Relaxed structures from a DFT study of randomly placed Pt atoms on Si sites in PtSi (Pnma); 12.0 per 100 lattice sites, or 24% of the Si sites

They can include metastable forms, forms that only their symmetry keeps from distorting, and reference structures, such as a clean host or a free molecule. Many lattices were held, and may come from another functional. Learned potentials proposed many of the starting structures, and made any amorphous part.

A periodic cell (124 Pt and 76 Si atoms), relaxed in PBEsol with the lattice free:
200
Lattice="5.6268 3.3649 -12.779 10.9487 7.0136 6.3428 5.4658 -13.8536 -0.186" pbc="T T T"
Si 7.401 -0.731 -12.217
Pt 10.848 -9.846 -12.013
Si 10.118 -7.668 -11.334
Pt 8.425 -2.604 -10.904
Pt 8.557 -5.682 -10.762
Pt 8.317 1.011 -10.784
Pt 13.529 -5.776 -10.411
Pt 7.772 4.025 -10.273
Pt 9.779 5.817 -10.343
Si 10.014 -0.733 -10.185
Si 9.886 2.846 -10.213
Si 10.376 -4.275 -10.102
Si 4.445 2.469 -9.905
Pt 10.779 -9.242 -9.436
Pt 11.047 -6.517 -9.38
Si 11.89 4.468 -9.45
Si 6.511 -2.888 -9.331
Si 12.106 0.957 -9.302
Si 12.108 -2.497 -9.117
Si 6.501 0.836 -9.072
Pt 8.384 -7.315 -8.567
Pt 13.808 6.037 -8.494
Pt 13.458 -7.782 -8.418
Pt 8.412 -4.193 -8.386
Pt 8.388 -0.822 -8.377
Pt 13.879 2.626 -8.428
Pt 13.836 -4.11 -8.194
Pt 13.938 -0.875 -8.186
Pt 8.29 2.408 -8.228
Pt 11.088 2.686 -8.01
Pt 16.511 -4.599 -7.936
Pt 5.692 -1.128 -7.885
Pt 16.69 -0.977 -7.781
Pt 11.14 -0.696 -7.83
Pt 10.98 6.086 -7.782
Pt 11.115 -4.232 -7.717
Pt 16.568 2.662 -7.744
Pt 5.473 2.365 -7.619
Pt 8.52 -9.704 -7.331
Si 20.064 -2.963 -7.251
Pt 10.723 -8.001 -7.174
Si 14.668 -6.143 -7.171
Si 9.137 4.333 -7.118
Si 14.919 4.427 -7.063
Si 9.477 -5.958 -6.995
Si 9.352 -2.516 -6.989
Si 14.962 0.935 -6.961
Si 9.305 0.812 -6.875
Si 15.049 -2.595 -6.784
Si 14.533 7.832 -6.847
Si 12.869 2.666 -6.19
Si 18.423 2.723 -6.168
Si 12.716 5.951 -6.158
Si 7.345 -7.908 -6.09
Si 12.739 -7.813 -6.126
Si 7.483 -4.275 -6.031
Pt 18.423 -4.093 -6.038
Si 7.184 -0.788 -5.993
Si 12.85 -0.805 -6.008
Si 7.25 2.563 -6.036
Si 12.812 -4.245 -5.948
Pt 18.914 -1.288 -5.883
Pt 10.949 4.153 -5.605
Pt 11.156 -2.429 -5.464
Pt 16.91 0.705 -5.533
Pt 16.724 4.431 -5.468
Pt 16.536 -6.24 -5.394
Pt 11.121 1 -5.386
Pt 11.113 -5.988 -5.248
Pt 10.961 -9.716 -5.131
Pt 5.641 -6.014 -5.095
Pt 5.572 -2.722 -5.147
Pt 5.575 0.94 -5.091
Pt 16.538 7.92 -4.956
Pt 13.835 -6.122 -4.904
Pt 16.569 -2.504 -4.882
Pt 8.375 -6.087 -4.795
Pt 13.841 0.978 -4.781
Pt 13.852 4.368 -4.827
Pt 8.343 -2.465 -4.744
Pt 8.272 4.25 -4.687
Pt 8.199 -9.658 -4.641
Pt 13.832 -2.55 -4.621
Pt 8.347 0.942 -4.635
Pt 13.844 7.491 -4.609
Pt 2.837 1.117 -4.127
Si 15.657 -4.476 -3.951
Si 10.115 -7.801 -3.909
Si 4.515 -0.915 -3.911
Si 15.706 -0.547 -3.896
Si 10.206 5.746 -3.881
Si 15.682 5.941 -3.894
Si 10.152 2.632 -3.763
Pt 19.047 -2.777 -3.685
Pt 15.791 2.568 -3.741
Si 4.502 -4.334 -3.637
Pt 10.182 -4.21 -3.455
Si 4.54 2.577 -3.51
Si 10.371 -1.877 -3.322
Si 11.994 0.801 -3.107
Si 12.136 -9.605 -2.961
Si 17.563 1.211 -3.049
Si 6.576 0.769 -2.862
Pt 11.799 4.288 -2.938
Si 12.073 7.293 -2.923
Si 6.438 -9.519 -2.763
Si 6.672 -5.944 -2.833
Si 6.71 -2.622 -2.832
Pt 13.794 -7.84 -2.656
Pt 8.122 -7.8 -2.559
Pt 11.494 -6.38 -2.485
Pt 13.841 -4.927 -2.464
Pt 2.663 -1.284 -2.507
Pt 8.351 -0.864 -2.445
Pt 13.881 -0.511 -2.448
Si 17.19 -2.625 -2.256
Pt 13.941 5.834 -2.34
Pt 12.36 -2.773 -2.243
Pt 8.35 -10.815 -2.031
Pt 13.726 2.364 -2.048
Pt 8.27 2.51 -2.046
Pt 13.828 8.645 -1.868
Pt 16.535 -4.849 -1.713
Pt 5.409 -7.611 -1.622
Pt 8.223 -4.319 -1.613
Pt 2.876 -3.99 -1.627
Pt 5.475 -0.983 -1.62
Pt 10.478 -8.7 -1.47
Pt 16.658 -0.379 -1.461
Pt 10.894 2.158 -1.464
Pt 5.56 -4.281 -1.385
Pt 10.928 -0.663 -1.38
Pt 5.593 2.365 -1.34
Pt 5.392 -10.961 -1.222
Pt 16.556 2.574 -1.112
Pt 10.824 6.191 -1.139
Pt 15.079 -2.594 -1.046
Si 14.724 4.195 -0.756
Si 9.759 -6.427 -0.732
Pt 10.792 -4.304 -0.695
Si 8.961 4.475 -0.648
Si 14.504 -6.119 -0.512
Si 3.824 -5.901 -0.494
Si 9.051 0.65 -0.493
Si 14.71 0.723 -0.494
Si 3.597 -2.043 -0.391
Pt 12.682 -7.619 -0.204
Si 9.509 -2.401 -0.214
Pt 2.074 -0.259 -0.073
Si 3.683 1.398 -0.099
Pt 7.633 -7.165 0.005
Si 8.686 -9.273 0.056
Si 18.444 -4.512 0.132
Pt 13.273 -4.117 0.12
Pt 7.56 -1.167 0.112
Pt 13.136 -1.065 0.083
Si 12.695 2.436 0.107
Pt 14.406 6.573 0.145
Si 7.246 2.542 0.424
Pt 7.369 -11.154 0.582
Si 7.238 -4.1 0.56
Pt 10.916 3.979 0.648
Pt 5.58 -8.942 0.811
Si 12.197 6.066 0.825
Pt 16.467 -5.664 0.919
Pt 5.644 0.679 0.977
Pt 10.984 0.794 1.025
Pt 10.921 -9.313 1.147
Pt 5.416 -2.414 1.201
Pt 5.519 -5.804 1.288
Pt 11.014 -6.118 1.414
Pt 16.432 -2.656 1.403
Pt 13.734 4.108 1.545
Pt 11.209 -2.534 1.575
Pt 13.863 1.114 1.748
Pt 8.269 4.27 1.748
Pt 13.782 -6.145 1.881
Pt 8.301 0.834 1.947
Pt 8.287 -5.724 2.155
Pt 8.453 -2.683 2.197
Pt 13.832 -2.521 2.198
Si 9.874 2.571 2.425
Si 15.419 -0.731 2.51
Si 9.792 -7.749 2.642
Pt 10.548 5.848 2.597
Si 10.169 -0.717 2.726
Si 15.598 -4.512 2.783
Si 10.176 -4.307 2.774
Si 11.833 -9.608 3.271
Si 11.922 4.067 3.331
Pt 11.782 1.638 3.452
Si 12.001 -6.178 3.631
Pt 17.331 -5.983 3.767
Pt 13.568 -8.038 3.924
Si 12.299 -2.415 3.986
Pt 13.72 -4.547 4.146
Pt 13.653 -0.198 4.185
Pt 10.691 5.863 5.265
Pt 10.851 3.122 5.418
Pt 14.152 -2.371 5.689

A periodic cell (124 Pt and 76 Si atoms), relaxed in PBEsol with the lattice free:
200
Lattice="-5.5851 3.4091 12.5876 11.1049 -6.9106 6.2908 11.1843 10.4397 -0.0549" pbc="T T T"
Si 7.505 6.253 0.377
Pt 5.641 4.543 0.816
Pt 11.407 8.398 1.069
Pt 8.389 4.378 1.668
Pt 2.785 0.924 1.778
Pt 8.338 8.08 2.118
Pt 10.428 6.238 2.213
Pt 13.905 8.025 2.355
Pt 4.777 2.604 2.566
Si 10.095 2.623 2.629
Si 4.51 5.976 2.732
Si 10.141 9.556 2.695
Pt 4.837 -0.43 3.037
Si 6.517 1.251 3.317
Si 12.031 4.52 3.342
Si 6.088 -2.599 3.538
Si 1.155 0.762 3.527
Pt 6.31 4.701 3.503
Pt 6.233 7.53 3.643
Si 11.922 7.707 3.567
Pt 7.684 -0.784 3.855
Pt 13.928 5.815 4.078
Pt 8.512 6.039 4.091
Pt 8.306 2.75 4.205
Pt 13.895 2.721 4.376
Pt 2.79 2.556 4.511
Pt 8.363 9.633 4.63
Pt 2.716 -0.916 4.727
Pt 11.156 -0.738 4.714
Pt 11.109 2.749 4.787
Pt 11.145 9.637 4.85
Pt 0.013 2.284 4.97
Pt 11.097 5.997 4.977
Pt 16.583 2.457 5.219
Pt 5.602 2.704 5.196
Pt 16.477 6.26 5.166
Pt 5.425 -1.199 5.573
Pt 5.327 6.092 5.637
Pt 9.208 -2.298 5.72
Si 20.489 4.607 5.733
Pt 9.08 0.592 5.777
Si 3.944 0.839 5.795
Si 14.741 0.825 5.812
Si 3.806 4.284 5.836
Si 9.207 4.426 5.773
Si 9.188 7.65 5.766
Si 14.714 -2.301 5.938
Si 14.872 4.478 5.909
Si 9.179 11.54 5.919
Si 14.684 7.569 6.011
Pt 7.558 -4.484 6.506
Si 7.552 2.396 6.535
Si 12.892 2.517 6.64
Si 18.578 2.465 6.6
Si 7.494 -0.915 6.671
Pt 12.951 -0.914 6.664
Si 1.713 2.558 6.724
Si 1.699 6.041 6.721
Pt 7.717 6.029 6.741
Pt 13.038 5.991 6.7
Si 7.21 9.679 6.806
Si 12.897 -4.169 6.854
Si 1.834 -0.886 6.924
Pt 11.124 8.083 7.163
Pt 16.635 0.608 7.292
Pt 11.097 3.975 7.259
Pt 5.68 1.013 7.4
Pt 11.108 -6.054 7.517
Pt -0.074 0.761 7.489
Pt 11.134 0.967 7.599
Pt 16.751 4.174 7.566
Pt 5.445 8.038 7.561
Pt 5.536 -2.932 7.672
Pt 11.035 -2.708 7.706
Pt 5.545 4.225 7.68
Pt 0.101 4.293 7.657
Pt 2.818 4.325 8.134
Pt 2.701 0.969 8.209
Pt 14.008 0.962 8.246
Pt 14.044 4.035 8.237
Pt 19.522 4.084 8.228
Pt 8.21 -2.604 8.284
Pt 8.285 3.901 8.287
Pt 2.795 7.461 8.308
Pt 8.183 8.084 8.331
Pt 8.329 0.996 8.396
Pt 13.917 7.848 8.405
Pt 8.374 11.183 8.415
Pt 13.811 -2.604 8.53
Pt 10.076 6.071 8.635
Si 10.071 -0.833 8.828
Si 4.707 6.109 8.85
Si 10.054 9.456 8.834
Si 9.996 -4.457 8.92
Si -1.016 2.47 8.944
Si 15.617 5.941 8.923
Si 15.91 2.346 8.972
Si 4.571 2.461 8.952
Si 10.113 2.585 9.001
Pt 4.716 -0.818 9.095
Pt 4.787 10.004 9.449
Si 12 4.448 9.515
Si 11.865 7.442 9.51
Si 0.894 0.741 9.846
Si 6.45 0.653 9.837
Si 12.206 0.926 9.833
Si 17.699 4.297 9.824
Si 6.562 4.234 9.917
Si 1.097 4.304 9.869
Si 6.333 8.173 9.899
Si 11.934 -2.663 10.024
Si 6.342 -2.463 9.986
Si 6.678 11.169 10.165
Pt 8.176 -4.485 10.387
Pt 8.276 -0.878 10.413
Pt 2.529 -0.782 10.546
Pt 13.995 2.554 10.547
Pt 13.84 5.804 10.501
Pt 2.856 2.576 10.638
Pt 2.568 9.244 10.567
Pt 8.347 5.804 10.72
Pt 2.838 6.046 10.711
Pt 8.368 9.377 10.741
Pt 13.886 -0.814 10.802
Pt -2.694 2.509 10.794
Pt 8.387 2.498 10.884
Pt 11.091 9.244 10.949
Pt 0.083 2.539 11.128
Pt 11.224 2.735 11.081
Pt 5.58 6.139 11.121
Pt 16.647 6.055 11.123
Pt 11.121 -0.713 11.197
Pt 0.061 6.036 11.151
Pt 5.6 2.454 11.302
Pt 11.159 5.888 11.284
Pt 16.639 2.795 11.367
Pt 5.598 -0.665 11.677
Pt 9.45 -2.697 11.95
Si 3.903 4.334 11.995
Si 9.387 7.611 12.007
Pt 5.909 9.5 11.968
Si 3.667 0.597 12.091
Si 9.492 4.235 12.133
Si -1.766 4.338 12.096
Pt 14.834 7.849 12.055
Si 3.908 7.913 12.059
Si 9.188 0.587 12.166
Si 14.702 4.208 12.204
Pt 3.724 11.057 12.184
Si 14.733 1.038 12.266
Pt 9.452 11.084 12.478
Si 13.133 6.38 12.787
Si 2.014 2.705 12.876
Si 7.401 5.946 12.878
Si 1.717 6.142 12.943
Pt 7.521 -4.133 13.004
Pt 7.727 -1.122 13.072
Pt 1.611 -0.966 13.103
Si -3.38 2.431 13.097
Si 7.345 2.564 13.085
Pt 13.049 2.65 13.13
Pt 0.223 4.263 13.348
Si 7.837 9.619 13.344
Pt 16.665 4.538 13.607
Pt 11.157 7.419 13.566
Pt 5.605 4.32 13.717
Pt 5.655 7.344 13.665
Pt 11.068 0.759 13.751
Pt 0.384 1.337 13.767
Pt 11.133 4.543 13.945
Pt 5.685 0.958 13.986
Pt 5.569 -2.517 14.063
Pt 2.986 0.989 14.313
Pt 8.35 4.363 14.397
Pt 2.863 4.468 14.356
Pt 8.398 7.557 14.379
Pt 13.932 4.836 14.496
Pt 8.409 0.965 14.617
Pt 14.115 7.736 14.716
Pt 10.37 9.651 14.846
Pt 8.548 -2.657 14.994
Si 10.223 2.666 15.09
Si 10.029 -0.842 15.241
Si 4.537 -0.791 15.288
Si 4.381 2.668 15.288
Si 15.862 6.091 15.27
Si 10.272 6.26 15.479
Si 12.013 0.868 16.058
Si 6.601 4.412 16.123
Si 6.601 -2.579 16.238
Si 12.279 4.436 16.2
Pt 11.936 7.838 16.186
Si 6.592 0.849 16.257
Pt 2.55 -0.544 16.545
Pt 8.372 2.726 16.72
Pt 13.994 6.239 16.994
Pt 8.406 -0.714 17.123
Pt 11.045 2.67 17.381
Pt 16.813 6.19 17.511
Pt 5.573 -0.945 17.62

A periodic cell (124 Pt and 76 Si atoms), relaxed in PBEsol with the lattice free:
200
Lattice="-11.4318 -3.379 -6.358 -5.5038 6.7674 12.3233 -0.0882 13.7743 -6.3395" pbc="T T T"
Si -10.627 7.868 -9.26
Pt -9.2 9.809 -9.11
Si -10.545 4.287 -9.042
Si -11.227 11.177 -8.82
Pt -8.681 5.642 -8.302
Pt -11.427 6.175 -7.689
Pt -11.506 2.531 -7.631
Pt -7.802 8.071 -7.5
Pt -11.315 9.315 -7.343
Pt -7.464 11.152 -7.335
Pt -5.449 9.261 -7.216
Pt -13.332 11.258 -7.053
Pt -5.402 12.956 -7.043
Si -7.713 3.993 -6.815
Si -9.457 13.072 -6.399
Si -9.143 9.631 -6.342
Si -9.522 6.123 -6.125
Pt -9.253 -0.497 -6.002
Pt -9.357 2.281 -5.991
Si -3.801 9.22 -5.641
Si -3.651 12.83 -5.581
Pt -5.758 4.376 -5.414
Pt -11.408 4.443 -5.222
Pt -11.581 0.866 -5.148
Pt -11.418 7.69 -5.146
Pt -11.421 11.41 -5.128
Pt -11.208 -2.049 -4.99
Pt -5.801 7.408 -4.982
Pt -5.777 11.125 -4.976
Pt -8.618 7.841 -4.816
Pt -8.628 11.437 -4.83
Pt -14.116 14.556 -4.75
Pt -8.646 4.484 -4.64
Pt -14.305 10.957 -4.478
Pt -2.9 10.96 -4.37
Pt -2.887 7.468 -4.317
Pt -3.014 14.651 -4.25
Pt -8.084 0.976 -3.978
Si -12.419 2.669 -3.86
Si -12.367 9.576 -3.914
Si -12.474 6.065 -3.789
Si -12.655 -0.706 -3.679
Si -6.69 9.3 -3.733
Si -6.831 12.927 -3.744
Pt -0.863 12.867 -3.733
Si -12.158 13.196 -3.671
Si -1.077 9.38 -3.646
Si -6.738 5.672 -3.523
Pt -6.658 3.15 -3.216
Pt -6.313 -0.773 -3.118
Si -10.331 0.847 -3.1
Si -10.379 7.804 -2.996
Si -10.265 11.322 -3.042
Si -10.437 4.34 -2.94
Si -4.733 7.62 -2.798
Si -4.838 11.241 -2.776
Si -4.899 14.843 -2.708
Pt -9.151 -1.215 -2.578
Si -4.524 0.74 -2.617
Pt -8.755 9.531 -2.624
Pt -10.778 14.919 -2.565
Pt -8.813 6.097 -2.463
Si -4.653 4.045 -2.386
Pt -14.151 12.85 -2.408
Pt -8.727 13.011 -2.357
Pt -9.052 2.608 -2.155
Pt -14.21 6.118 -2.155
Pt -14.107 9.352 -2.137
Pt -3.034 12.673 -2.146
Pt -2.74 9.373 -1.92
Pt -2.802 6.01 -1.85
Pt -2.77 2.317 -1.676
Pt -11.349 9.602 -1.616
Pt -2.656 -0.775 -1.48
Pt -11.597 2.55 -1.538
Pt -11.418 6.023 -1.463
Pt -5.474 9.423 -1.498
Pt -5.802 13.061 -1.486
Pt -11.512 -0.492 -1.417
Pt -5.543 5.987 -1.343
Pt -11.381 12.575 -1.338
Pt -7.636 0.577 -1.072
Pt -5.481 2.282 -0.975
Si -13.175 4.307 -0.818
Pt -7.495 4.253 -0.846
Pt -7.605 7.861 -0.805
Si -13.21 11.161 -0.827
Si -13.065 7.74 -0.718
Pt -7.564 11.063 -0.72
Pt -13.11 14.826 -0.693
Pt -7.823 14.998 -0.668
Si -13.231 0.924 -0.632
Si -1.824 11.261 -0.589
Si -1.89 4.236 -0.488
Si -1.739 7.719 -0.502
Si -9.963 16.122 -0.327
Si -1.551 0.801 -0.082
Si -9.301 6.206 -0.092
Si -14.872 13.222 -0.122
Si -9.284 9.427 -0.047
Si -8.941 12.907 0.145
Si -3.833 13.029 0.109
Si -9.323 2.73 0.2
Si -15.073 5.99 0.158
Si -15.066 9.447 0.213
Si -3.616 16.08 0.217
Si -3.877 6.103 0.379
Si -3.79 9.416 0.36
Pt -15.215 16.33 0.462
Si -3.834 2.503 0.629
Pt -11.145 7.93 0.706
Pt -5.311 11.216 0.652
Pt -11.293 4.125 0.857
Pt -5.54 7.764 0.86
Pt -10.946 14.179 0.85
Pt -5.542 14.73 0.88
Pt -11.288 0.97 0.977
Pt -11.433 10.985 1.076
Pt -5.361 17.601 1.061
Pt -5.753 4.479 1.313
Pt -14.246 11.337 1.344
Pt -5.809 0.958 1.419
Pt -14.163 4.16 1.362
Pt -14.133 7.712 1.509
Pt -8.597 0.973 1.619
Pt -8.556 4.637 1.587
Pt -8.704 11.022 1.721
Pt -2.744 11.211 1.73
Pt -2.965 4.391 1.767
Pt -8.537 7.711 1.758
Pt -2.77 7.725 1.797
Pt -14.058 14.225 1.883
Pt -8.418 14.667 1.902
Si -12.28 9.205 2.407
Si -12.299 12.751 2.39
Si -12.245 2.61 2.499
Si -6.719 6.348 2.532
Pt -6.511 9.605 2.546
Pt -6.516 12.656 2.537
Si -6.674 16.198 2.546
Si -6.866 2.747 2.555
Pt -12.126 6.171 2.559
Pt -12.047 16.084 2.557
Pt -8.556 17.742 2.662
Si -10.411 4.685 3.157
Si -4.74 11.078 3.201
Si -10.314 7.507 3.315
Si -4.787 14.26 3.268
Si -10.367 14.539 3.292
Si -4.507 17.859 3.304
Si -15.74 7.615 3.388
Si -10.367 11.01 3.373
Si -4.81 4.711 3.537
Pt -4.922 7.444 3.557
Si -10.709 17.844 3.601
Pt -14.465 5.597 3.668
Pt -14.233 9.532 3.661
Pt -14.301 2.608 3.753
Pt -8.754 3.108 3.899
Pt -8.72 12.912 3.998
Pt -8.663 9.265 4.097
Pt -3.073 2.867 4.173
Pt -2.811 5.899 4.226
Pt -8.488 6.038 4.196
Pt -8.228 15.82 4.531
Pt -11.41 12.761 4.633
Pt -11.368 9.213 4.735
Pt -5.454 16.06 4.708
Pt -5.809 2.9 4.763
Pt -11.727 3.482 4.79
Pt -5.568 19.377 4.804
Pt -5.344 12.7 5.026
Pt -5.481 9.64 5.063
Pt -11.202 6.195 5.194
Pt -5.988 5.731 5.441
Si -7.191 7.879 5.45
Si -13.933 4.165 5.564
Si -7.363 17.771 5.578
Si -7.295 13.965 5.688
Pt -7.586 11.227 5.752
Si -12.92 7.695 6.019
Pt -7.905 4.037 6.43
Si -9.374 9.607 6.412
Si -9.45 12.573 6.401
Si -3.868 5.843 6.521
Si -9.188 6.065 6.608
Pt -5.493 17.531 7.084
Pt -10.621 4.249 7.309
Pt -5.491 7.898 7.273
Pt -10.932 7.947 7.39
Pt -5.579 14.41 7.388
Pt -5.48 11.013 7.518
Pt -13.266 4.345 7.75
Pt -8.268 7.916 7.884
Pt -8.453 10.908 8.344
Pt -6.606 5.838 8.577
Si -6.556 12.651 8.778
Si -6.549 9.394 8.86
Si -4.837 7.36 9.583
Pt -5.593 9.332 11.065
